Computed properties of NbTi2O6 (P312)

NbTi2O6 was modelled from TaTi2O6 (P-31m; itself a constructed crystal) by rearranging the Ti and Ta atoms into a pattern of space group P312, then replacing Ta by Nb.

The geometry is from r2SCAN (VASP, 520 eV cutoff) under symmetry constraints. Single-point runs followed with HLE17 (VASP). Values from the machine-learned potential SevenNet-l3i5 follow a separate relaxation.

Computing times, on virtual CPUs of a shared Intel Xeon server
Method | k-points | One run
r2SCAN (VASP) | 8×8×7 | not given
HLE17 (VASP) | 8×8×7 | not given
SevenNet-l3i5 | n/a | 1 s on 1 CPU
PBEsol+DMFT (w2dynamics) | 10×10×10 | 22 min on 8 CPUs
One run is the wall time to compute the 9-atom cell from scratch, at fixed geometry with those k-points, plus any analysis of its bands, orbitals and charges, which differs between methods. DMFT's k-points and times are for primitive cells, which can have fewer atoms, and one run covers its bands and all the iterations of its loop.

HLE17 is the meta-GGA TPSS with its exchange raised by a quarter and its correlation halved, for band gaps. The density of states is a broadened average over interpolated bands, and can be 20% or more from the value at the Fermi level itself.

The crystal is trigonal (P312). Its primitive cell in fractional coordinates:
a, b, c = 5.035, 5.035, 4.397 Å; α, β, γ = 90°, 90°, 120°
O 0.3285 0.9978 0.2428
O 0.6693 0.9978 0.7572
O 0.0022 0.3307 0.2428
O 0.0022 0.6715 0.7572
O 0.6693 0.6715 0.2428
O 0.3285 0.3307 0.7572
Ti 0.3333 0.6667 0
Ti 0 0 0.5
Nb 0.6667 0.3333 0

At 0 K, SevenNet-l3i5 finds no imaginary vibration in a supercell of 72 atoms.

Formation energy (eV/atom): r2SCAN gives −3.102, SevenNet-l3i5 gives −2.758
Volume per atom (Å³): r2SCAN gives 10.73, SevenNet-l3i5 gives 10.93
Bulk modulus (GPa): SevenNet-l3i5 gives 192
Density of states at E_F (states/eV per atom): r2SCAN gives 0.63, HLE17 gives 0.76

It has no band gap in r2SCAN, and the states at the Fermi level are mainly Ti d and Nb d. Dynamical mean-field theory (PBEsol+DMFT in w2dynamics; U = 3.1 eV and J = 0.48 eV on Nb d; U = 4.6 eV and J = 0.57 eV on Ti d; a static U of 8 eV on O p) describes the paramagnet at 600 K. Such results depend on U and J, and some true Mott insulators stay metals. The paramagnet is a metal whose quasiparticles are damped, so its mass enhancement is rough. It has a mass enhancement of 1.5 and no large unscreened d moment. These are doubtful, since the loop parted the Ti sites' d counts by 0.3 electrons, which may be an artefact of its fixed density.